Relaxed point defects in Al4Si2C5 (P21/c)

Each is one defect in a periodic cell, named by the atoms that it adds and removes. Nearby atoms may have rearranged, and its site needn't be the most stable one. Unless it was free, the lattice is the bulk crystal's, which may come from another functional.

C in place of one Al atom (Al31C41Si16, charge +1), loosely relaxed in r2SCAN:
88
Lattice="0.7535 6.4884 -5.5248 0.7535 -6.4884 -5.5248 -13.5251 0 -0.0031" pbc="T T T"
Si -2.074 -0.899 -10.112
C -12.129 -0.804 -9.675
Al -8.805 -0.724 -9.183
C -6.701 -0.701 -8.913
Si -4.795 -0.86 -8.672
Al -11.256 -2.469 -8.604
Al -11.388 0.853 -8.632
Al -4.081 2.5 -8.524
C -9.298 -2.52 -8.409
C -1.736 -0.896 -8.285
C -9.486 0.909 -8.305
C -1.928 2.512 -8.189
Al -7.087 -2.499 -8.071
Al 0.16 -0.843 -7.962
Al 0.003 2.435 -7.974
Si -6.476 0.925 -7.892
C -4.564 0.757 -7.749
C -4.38 -2.305 -7.582
Si -2.468 -2.345 -7.361
Al -2.42 0.728 -7.42
Si -2.388 4.148 -7.333
C -12.514 -2.434 -6.911
C 0.896 0.806 -6.906
C -12.57 4.054 -6.905
Si -9.183 0.883 -6.466
Al -9.281 3.983 -6.513
C -7.011 3.968 -6.452
Al -9.2 -2.507 -6.406
C -7.295 -5.494 -6.191
C -7.281 0.852 -6.232
C -7.08 -2.484 -6.109
Si -5.161 -2.353 -5.906
Al -11.786 2.403 -5.87
Si -5.062 4.121 -5.927
Al -4.566 -5.726 -5.77
Al -11.78 -4.083 -5.842
Al -11.653 -0.776 -5.82
Al -4.542 0.748 -5.779
Al -11.644 5.708 -5.847
C -9.676 5.754 -5.657
C -9.689 -0.728 -5.605
C -9.887 2.358 -5.56
C -9.88 -4.127 -5.503
C -2.137 -2.343 -5.531
C -2.099 4.139 -5.501
C -2.336 -5.768 -5.433
C -2.335 0.728 -5.424
Al -7.451 5.719 -5.381
Si -6.84 2.328 -5.261
Al -0.375 -5.71 -5.217
Al -0.253 -2.394 -5.229
Al -7.498 -0.823 -5.203
Al -0.377 0.776 -5.211
Al -0.219 4.09 -5.185
Si -6.857 -4.018 -5.104
C -4.939 -3.968 -4.963
C -4.952 2.515 -4.996
C -4.75 -0.926 -4.798
C -4.751 5.555 -4.815
Al -2.791 -3.979 -4.67
Al -2.801 2.511 -4.651
Si -2.831 -0.897 -4.582
C 0.462 -4.068 -4.16
C -12.948 -0.79 -4.165
C 0.521 2.437 -4.14
Si -9.632 -4.034 -3.653
Si -9.565 2.334 -3.732
Al -9.666 -0.815 -3.587
C -7.651 2.252 -3.55
C -7.654 -3.831 -3.263
Al -12.176 -2.469 -3.103
C -7.477 -1.121 -3.131
Si -5.47 -0.931 -3.101
Al -12.158 0.846 -3.1
Al -4.986 2.492 -3.03
C -10.308 -2.51 -2.908
C -2.485 -0.881 -2.76
C -10.262 0.891 -2.772
C -2.701 2.521 -2.658
Al -0.737 2.471 -2.452
C -7.63 -2.518 -2.445
Al -0.615 -0.813 -2.423
Si -7.241 0.82 -2.333
C -5.341 0.721 -2.226
C -4.999 -2.319 -2.024
Al -3.191 0.74 -1.904
C 0.146 0.813 -1.374
Si -9.945 0.918 -0.933

Al in place of one C atom (Al33C39Si16, charge -1), loosely relaxed in r2SCAN:
88
Lattice="0.7535 6.4884 -5.5248 0.7535 -6.4884 -5.5248 -13.5251 0 -0.0031" pbc="T T T"
Si -2.105 -0.908 -10.124
C -12.123 -0.866 -9.776
Al -8.806 -0.739 -9.167
C -6.905 2.307 -9.027
C -6.701 -0.74 -8.844
Al -11.39 0.832 -8.758
Al -11.246 -2.493 -8.589
Si -4.774 -0.858 -8.638
Al -4.11 2.472 -8.521
C -9.297 -2.52 -8.392
C -1.785 -0.947 -8.315
C -9.515 0.887 -8.329
C -1.991 2.575 -8.23
Al 0.136 -1.08 -8.146
Al -0.019 2.689 -8.137
Al -7.051 -2.489 -8.038
Si -6.469 0.884 -7.919
C -4.561 0.746 -7.727
C -4.385 -2.317 -7.555
Al -2.175 0.758 -7.362
Si -2.482 -2.356 -7.346
Si -2.481 4.16 -7.342
C -12.503 -2.483 -6.923
Al 0.646 0.806 -6.931
C -12.516 4.096 -6.915
Si -9.222 0.904 -6.484
Al -9.18 -2.516 -6.394
Al -9.176 3.993 -6.398
C -7.269 -5.555 -6.256
C -7.307 0.938 -6.268
C -7.084 -2.503 -6.077
C -7.085 3.986 -6.086
Al -11.787 -4.084 -5.883
Si -5.181 -2.369 -5.884
Si -5.18 4.116 -5.892
Al -11.648 5.7 -5.872
Al -4.579 -5.744 -5.776
Al -11.615 -0.847 -5.784
Al -4.486 0.745 -5.776
Al -11.751 2.493 -5.783
C -9.659 -0.739 -5.615
C -9.692 5.769 -5.644
C -9.896 -4.14 -5.548
C -2.116 -2.33 -5.52
C -9.857 2.385 -5.518
C -2.127 4.123 -5.518
C -2.325 -5.77 -5.422
Al -7.489 -0.741 -5.287
C -2.406 0.735 -5.349
Al -7.426 5.742 -5.275
Al -0.365 -5.71 -5.235
Si -6.847 -4.123 -5.157
Al -0.209 -2.35 -5.244
Si -6.86 2.356 -5.177
Al -0.225 4.056 -5.237
C -4.937 -3.993 -4.976
C -4.948 2.5 -4.975
Al -0.491 0.784 -4.931
C -4.755 -0.947 -4.793
C -4.763 5.554 -4.806
Al -2.836 -3.972 -4.695
Si -2.862 -0.913 -4.56
Al -2.86 2.529 -4.625
C 0.525 -3.997 -4.238
C -12.902 -0.84 -4.055
C 0.506 2.468 -4.049
Si -9.554 -4.149 -3.719
Si -9.533 2.352 -3.702
Al -9.565 -0.746 -3.619
C -7.625 2.31 -3.485
C -7.461 -0.745 -3.316
Al -12.023 -2.47 -3.064
Si -5.554 -0.887 -3.132
Al -12.143 0.842 -3.071
Al -5.016 2.494 -3.016
C -10.07 -2.531 -2.872
C -10.253 0.897 -2.778
C -2.491 -0.889 -2.738
C -2.693 2.519 -2.634
Al -7.811 -2.508 -2.523
Al -0.594 -0.836 -2.389
Si -7.228 0.868 -2.397
Al -0.73 2.464 -2.403
C -5.311 0.732 -2.21
C -5.136 -2.315 -2.033
Al -3.208 0.743 -1.9
C 0.138 0.809 -1.379
Si -9.929 0.898 -0.946

Al in place of one C atom (Al33C39Si16, charge -2, atomic moments summing to 0.3 μB), loosely relaxed in r2SCAN:
88
Lattice="0.7535 6.4884 -5.5248 0.7535 -6.4884 -5.5248 -13.5251 0 -0.0031" pbc="T T T"
Si -2.097 -0.914 -10.122
C -12.137 -0.85 -9.765
Al -8.814 -0.735 -9.167
C -6.913 2.306 -9.03
C -6.706 -0.743 -8.849
Al -11.428 0.837 -8.727
Al -11.242 -2.482 -8.597
Si -4.778 -0.856 -8.642
Al -4.096 2.466 -8.52
C -9.285 -2.517 -8.39
C -1.783 -0.947 -8.314
C -9.532 0.888 -8.33
C -1.987 2.57 -8.23
Al 0.142 -1.083 -8.129
Al -0.005 2.693 -8.118
Al -7.068 -2.488 -8.04
Si -6.472 0.883 -7.926
C -4.58 0.748 -7.738
C -4.388 -2.313 -7.556
Al -2.131 0.757 -7.35
Si -2.482 -2.354 -7.347
Si -2.48 4.153 -7.342
C -12.508 -2.502 -6.937
Al 0.606 0.803 -6.866
C -12.519 4.123 -6.93
Si -9.224 0.904 -6.485
Al -9.182 -2.516 -6.394
Al -9.18 3.994 -6.398
C -7.273 -5.554 -6.257
C -7.309 0.939 -6.274
C -7.083 -2.506 -6.076
C -7.086 3.987 -6.084
Al -11.796 -4.088 -5.878
Si -5.182 -2.371 -5.886
Si -5.182 4.115 -5.893
Al -11.66 5.715 -5.866
Al -4.558 -5.745 -5.775
Al -11.613 -0.869 -5.787
Al -4.483 0.744 -5.789
Al -11.748 2.52 -5.788
C -9.65 -0.74 -5.619
C -9.689 5.771 -5.644
C -9.897 -4.137 -5.549
C -2.113 -2.329 -5.522
C -9.851 2.384 -5.523
C -2.121 4.119 -5.519
C -2.324 -5.772 -5.423
C -2.438 0.731 -5.368
Al -7.491 -0.741 -5.29
Al -7.445 5.741 -5.279
Al -0.352 -5.709 -5.23
Si -6.846 -4.126 -5.157
Al -0.198 -2.352 -5.246
Si -6.862 2.356 -5.178
Al -0.208 4.065 -5.234
C -4.936 -3.996 -4.976
C -4.953 2.499 -4.977
C -4.764 -0.948 -4.797
Al -0.548 0.792 -4.79
C -4.758 5.552 -4.808
Al -2.821 -3.972 -4.694
Si -2.87 -0.912 -4.563
Al -2.861 2.523 -4.629
C 0.51 -4.001 -4.23
C -12.835 -0.867 -4.07
C -12.946 2.509 -4.072
Si -9.561 -4.151 -3.72
Si -9.536 2.351 -3.706
Al -9.573 -0.746 -3.624
C -7.627 2.31 -3.485
C -7.462 -0.747 -3.317
Al -12.02 -2.466 -3.07
Si -5.555 -0.891 -3.131
Al -12.148 0.846 -3.089
Al -5.001 2.493 -3.014
C -10.059 -2.533 -2.868
C -10.254 0.897 -2.78
C -2.505 -0.902 -2.738
C -2.707 2.525 -2.635
Al -7.825 -2.51 -2.524
Al -0.722 2.372 -2.471
Al -0.59 -0.761 -2.443
Si -7.23 0.867 -2.398
C -5.314 0.73 -2.211
C -5.14 -2.321 -2.034
Al -3.196 0.741 -1.906
C 0.176 0.807 -1.344
Si -9.934 0.902 -0.95

Si in place of one Al atom (Al63C80Si33, charge +1), loosely relaxed in r2SCAN:
176
Lattice="1.507 6.4884 -11.0496 1.507 -6.4884 -11.0496 -13.5251 0 -0.0031" pbc="T T T"
C -10.634 -0.808 -20.719
Al -7.311 -0.738 -20.203
C -5.196 -0.743 -19.889
Si -3.277 -0.882 -19.698
Al -9.899 0.85 -19.673
C -0.22 -0.896 -19.325
C -8.011 0.898 -19.349
Al 1.666 -0.846 -19.003
Si -4.956 0.871 -18.976
C -3.042 0.74 -18.785
Al -0.931 0.731 -18.471
C 2.406 0.818 -17.948
Si -7.66 0.91 -17.536
Al -7.691 -2.516 -17.44
C -5.765 0.936 -17.309
C -5.579 -2.505 -17.125
Si -3.656 -2.367 -16.937
Al -10.139 -0.774 -16.883
Al -10.27 2.422 -16.921
Al -3.04 0.741 -16.824
C -8.189 -0.698 -16.681
C -0.602 -2.349 -16.564
C -8.338 2.456 -16.638
C -0.81 0.72 -16.468
Al -5.944 -0.747 -16.328
Al 1.145 0.775 -16.268
Al 1.284 -2.401 -16.242
Si -5.338 2.348 -16.203
C -3.43 2.501 -16.021
C -3.229 -0.936 -15.843
Al -1.301 2.501 -15.704
Si -1.321 -0.903 -15.629
C -11.392 -0.809 -15.199
C 2.027 2.438 -15.2
Si -8.047 -4.156 -14.762
Si -8.041 2.366 -14.76
Al -8.063 -0.736 -14.678
C -6.141 -4.185 -14.546
C -6.143 2.309 -14.545
C -5.952 -0.744 -14.365
Si -4.032 -0.878 -14.176
Al -3.425 -3.99 -14.057
Al -10.513 -2.473 -14.123
Al -10.658 0.843 -14.147
Al -3.421 2.496 -14.05
Al -10.513 4.023 -14.126
C -8.56 -2.531 -13.925
C -8.558 3.971 -13.924
C -0.98 -0.896 -13.804
C -8.769 0.906 -13.842
C -1.186 -3.965 -13.705
C -1.186 2.523 -13.706
Al -6.318 -2.502 -13.568
Al -6.313 3.99 -13.557
Al 0.766 -4.017 -13.503
Al 0.906 -0.846 -13.479
Si -5.719 0.874 -13.45
Al 0.769 2.471 -13.503
C -3.8 0.742 -13.261
C -3.604 -2.306 -13.081
C -3.603 4.177 -13.074
Si -1.697 -2.342 -12.869
Al -1.682 0.734 -12.947
Si -1.696 4.144 -12.865
C -11.766 -2.436 -12.435
C 1.643 0.809 -12.427
C -11.768 4.053 -12.439
Si -8.429 -5.587 -11.991
Si -8.428 0.907 -12.001
Al -8.441 -2.506 -11.917
Al -8.441 3.983 -11.919
C -6.524 -5.551 -11.781
C -6.523 0.937 -11.786
C -6.327 -2.503 -11.603
C -6.326 3.985 -11.598
Al -11.031 -4.088 -11.382
Si -4.41 -2.369 -11.416
Al -10.887 -0.774 -11.357
Al -11.029 2.399 -11.384
Si -4.408 4.121 -11.405
Al -10.889 5.716 -11.359
Al -3.799 -5.744 -11.292
Al -3.8 0.749 -11.298
C -8.938 5.769 -11.155
C -8.936 -0.722 -11.146
C -9.144 2.351 -11.061
C -9.146 -4.126 -11.04
C -1.357 -2.349 -11.043
C -1.352 4.141 -11.041
C -1.563 -5.77 -10.943
C -1.563 0.718 -10.943
Al -6.701 -0.746 -10.809
Al -6.699 5.743 -10.803
Al 0.388 -5.718 -10.741
Si -6.094 -4.121 -10.691
Al 0.528 -2.398 -10.721
Al 0.387 0.774 -10.741
Si -6.094 2.365 -10.687
Al 0.533 4.09 -10.715
C -4.176 -3.986 -10.499
C -4.174 2.502 -10.499
C -3.978 -0.937 -10.324
C -3.978 5.552 -10.313
Al -2.06 -3.98 -10.192
Al -2.058 2.508 -10.185
Si -2.075 -0.903 -10.109
Si -2.072 5.586 -10.102
C 1.258 -4.051 -9.663
C -12.147 -0.811 -9.671
C 1.268 2.434 -9.665
Si -8.792 -4.136 -9.207
Si -8.804 2.338 -9.233
Al -8.799 -0.754 -9.129
C -6.893 -4.18 -9.016
C -6.898 2.308 -9.02
C -6.699 -0.737 -8.843
Si -4.776 -0.854 -8.664
Al -11.3 -2.47 -8.589
Al -11.405 0.84 -8.622
Al -11.261 4.014 -8.597
Al -4.161 -4.005 -8.54
Al -4.176 2.503 -8.537
C -9.313 3.962 -8.392
C -9.34 -2.526 -8.301
C -1.753 -0.901 -8.278
C -9.516 0.885 -8.3
C -1.957 -3.963 -8.183
C -1.94 2.524 -8.181
Al -0.003 -4.021 -7.98
Al -6.878 -2.505 -8.031
Al 0.134 -0.842 -7.96
Al 0.012 2.472 -7.982
Al -7.08 3.99 -8.04
Si -6.466 0.883 -7.929
C -4.548 0.747 -7.736
C -4.406 -2.313 -7.567
C -4.356 4.18 -7.552
Al -2.436 0.74 -7.425
Si -2.465 -2.346 -7.344
Si -2.449 4.146 -7.341
C -12.55 -2.437 -6.914
C 0.878 0.804 -6.907
C -12.514 4.05 -6.909
Si -9.164 0.859 -6.479
Si -9.129 -2.476 -6.416
C -7.268 0.926 -6.259
C -7.146 -2.521 -6.078
Si -5.146 -2.386 -5.876
Al -11.784 2.387 -5.86
Al -11.678 -0.789 -5.848
Al -4.537 0.76 -5.774
C -9.702 -0.817 -5.688
C -2.136 -2.349 -5.518
C -9.895 2.309 -5.54
C -2.332 0.718 -5.419
Al -0.243 -2.401 -5.19
Al -7.259 -0.733 -5.247
Al -0.375 0.775 -5.216
Si -6.847 2.368 -5.164
C -4.93 2.503 -4.972
C -4.783 -0.931 -4.801
Al -2.815 2.514 -4.655
Si -2.84 -0.899 -4.583
C -12.907 -0.809 -4.152
C 0.509 2.432 -4.143
Al -9.546 -0.751 -3.656
C -7.456 -0.743 -3.307
Si -5.536 -0.877 -3.098
Al -12.16 0.843 -3.1
C -2.498 -0.896 -2.761
C -10.27 0.882 -2.781
Al -0.607 -0.845 -2.43
Si -7.224 0.88 -2.395
C -5.304 0.743 -2.206
Al -3.189 0.739 -1.895
C 0.135 0.808 -1.379

Al in place of one Si atom (Al65C80Si31, charge -1), loosely relaxed in r2SCAN:
176
Lattice="1.507 6.4884 -11.0496 1.507 -6.4884 -11.0496 -13.5251 0 -0.0031" pbc="T T T"
C -10.636 -0.804 -20.725
Al -7.271 -0.74 -20.202
C -5.204 -0.828 -19.946
Si -3.312 -0.863 -19.702
Al -9.87 0.845 -19.671
C -0.222 -0.899 -19.331
C -7.98 0.905 -19.341
Al 1.657 -0.839 -19.007
Al -5.039 0.874 -18.989
C -2.984 0.724 -18.793
Al -0.959 0.742 -18.473
C 2.413 0.805 -17.955
Al -7.69 -2.505 -17.452
Si -7.649 0.903 -17.499
C -5.778 0.934 -17.205
C -5.579 -2.505 -17.136
Si -3.659 -2.366 -16.942
Al -10.138 -0.777 -16.885
Al -3.192 0.743 -16.865
Al -10.278 2.401 -16.909
C -8.195 -0.725 -16.684
C -0.615 -2.345 -16.568
C -8.397 2.353 -16.582
C -0.789 0.72 -16.465
Al -5.953 -0.755 -16.315
Al 1.145 0.774 -16.272
Al 1.269 -2.396 -16.245
Si -5.364 2.376 -16.187
C -3.432 2.505 -16.02
C -3.239 -0.931 -15.849
Al -1.326 2.487 -15.728
Si -1.333 -0.88 -15.644
C -11.392 -0.814 -15.195
C 2.017 2.442 -15.191
Si -8.061 -4.145 -14.767
Si -8.057 2.349 -14.756
Al -8.074 -0.736 -14.682
C -6.153 -4.181 -14.556
C -6.155 2.32 -14.52
C -5.96 -0.742 -14.359
Si -4.04 -0.876 -14.18
Al -10.663 0.848 -14.15
Al -3.431 -3.99 -14.064
Al -10.52 -2.474 -14.127
Al -3.433 2.499 -14.06
Al -10.523 4.02 -14.124
C -8.57 -2.524 -13.926
C -8.573 3.969 -13.921
C -0.993 -0.895 -13.809
C -8.778 0.898 -13.825
C -1.196 -3.964 -13.711
C -1.199 2.524 -13.712
Al -6.33 -2.495 -13.583
Al -6.33 3.998 -13.567
Al 0.754 -4.016 -13.507
Al 0.892 -0.845 -13.485
Al 0.75 2.472 -13.514
Si -5.728 0.879 -13.447
C -3.808 0.742 -13.263
C -3.607 -2.305 -13.088
C -3.609 4.183 -13.085
Al -1.694 0.737 -12.953
Si -1.704 -2.342 -12.87
Si -1.705 4.145 -12.87
C -11.777 -2.435 -12.44
C 1.631 0.808 -12.433
C -11.779 4.053 -12.437
Si -8.434 -5.589 -11.999
Si -8.435 0.901 -11.999
Al -8.444 -2.505 -11.925
Al -8.449 3.984 -11.918
C -6.528 -5.551 -11.795
C -6.531 0.934 -11.782
C -6.329 -2.487 -11.635
C -6.333 3.976 -11.619
Al -11.034 -4.091 -11.392
Si -4.415 -2.365 -11.425
Al -10.901 -0.775 -11.362
Al -11.043 2.398 -11.39
Si -4.416 4.121 -11.418
Al -10.893 5.72 -11.36
Al -3.816 -5.741 -11.296
Al -3.812 0.747 -11.299
C -8.95 -0.719 -11.161
C -8.947 5.771 -11.163
C -9.151 -4.137 -11.07
C -9.156 2.349 -11.065
C -1.367 -2.352 -11.041
C -1.366 4.141 -11.042
C -1.572 -5.766 -10.941
C -1.576 0.717 -10.948
Al -6.704 -0.748 -10.809
Al -6.684 5.731 -10.821
Al 0.38 -5.712 -10.737
Si -6.11 -4.1 -10.718
Al 0.518 -2.401 -10.716
Al 0.374 0.771 -10.746
Si -6.102 2.366 -10.693
Al 0.519 4.094 -10.717
C -4.183 -3.979 -10.51
C -4.183 2.503 -10.5
C -3.992 -0.936 -10.323
C -3.992 5.55 -10.323
Al -2.084 -3.979 -10.165
Al -2.07 2.507 -10.187
Si -2.085 -0.905 -10.106
Si -2.087 5.589 -10.102
C 1.274 -4.055 -9.671
C -12.157 -0.808 -9.675
C 1.252 2.435 -9.671
Si -8.779 -4.126 -9.244
Al -8.826 -0.738 -9.156
Si -8.816 2.344 -9.236
C -6.892 -4.091 -9.082
C -6.91 2.29 -9.029
C -6.712 -0.737 -8.845
Si -4.793 -0.879 -8.653
Al -11.275 -2.47 -8.597
Al -11.42 0.846 -8.626
Al -11.273 4.02 -8.6
Al -4.325 -4.007 -8.549
Al -4.188 2.5 -8.536
C -9.331 -2.518 -8.395
C -9.329 3.963 -8.402
C -1.748 -0.9 -8.279
C -9.534 0.895 -8.304
C -1.917 -3.964 -8.178
C -1.952 2.524 -8.184
Al -7.062 3.969 -8.056
Al 0.019 -4.027 -7.982
Al -7.077 -2.485 -8.046
Al 0.138 -0.849 -7.955
Al -0.003 2.478 -7.983
Si -6.478 0.873 -7.933
C -4.56 0.742 -7.739
C -4.372 -2.314 -7.561
C -4.369 4.181 -7.561
Si -2.464 -2.366 -7.356
Al -2.448 0.735 -7.429
Si -2.463 4.153 -7.347
C -12.525 -2.431 -6.908
C 0.878 0.81 -6.908
C -12.53 4.05 -6.912
Si -9.19 0.902 -6.478
Al -9.2 -2.507 -6.395
C -7.282 0.936 -6.264
C -7.092 -2.501 -6.079
Si -5.173 -2.371 -5.89
Al -11.792 2.4 -5.864
Al -11.651 -0.774 -5.837
Al -4.562 0.744 -5.775
C -9.7 -0.717 -5.635
C -2.125 -2.354 -5.522
C -9.905 2.351 -5.544
C -2.327 0.717 -5.424
Al -7.46 -0.746 -5.284
Al -0.24 -2.4 -5.196
Al -0.377 0.772 -5.223
Si -6.853 2.369 -5.171
C -4.935 2.5 -4.978
C -4.743 -0.937 -4.797
Al -2.822 2.51 -4.666
Si -2.837 -0.907 -4.584
C -12.908 -0.805 -4.15
C 0.5 2.434 -4.146
Al -9.579 -0.735 -3.633
C -7.464 -0.739 -3.321
Si -5.545 -0.875 -3.129
Al -12.167 0.848 -3.101
C -2.496 -0.894 -2.756
C -10.282 0.897 -2.779
Al -0.611 -0.846 -2.429
Si -7.23 0.88 -2.409
C -5.312 0.745 -2.214
Al -3.199 0.738 -1.894
C 0.124 0.81 -1.385
